Relaxed crystal structures

Ba4MgSi2N6 (Fddd), relaxed in r2SCAN:
{"group": "Fddd", "origin": 2, "cell": {"a": 7.89, "b": 11.363, "c": 20.414}, "sites": [["Ba", "16g", 0.125, 0.125, 0.2938], ["Ba", "16g", 0.125, 0.125, 0.4749], ["Mg", "8a", 0.125, 0.125, 0.125], ["Si", "16e", 0.4671, 0.125, 0.125], ["N", "16f", 0.125, 0.5099, 0.125], ["N", "32h", 0.0855, 0.3705, 0.4431]]}

Li4SrCa2Si2N6 (C2/m), relaxed in r2SCAN:
{"group": "C2/m", "cell": {"a": 5.92, "b": 9.579, "c": 6.038, "beta": 91.88}, "sites": [["Li", "8j", 0.1374, 0.3242, 0.8739], ["Sr", "2a", 0, 0, 0], ["Ca", "4h", 0, 0.1902, 0.5], ["Si", "4i", 0.3856, 0, 0.6655], ["N", "4i", 0.31, 0, 0.3685], ["N", "8j", 0.2035, 0.3472, 0.2157]]}
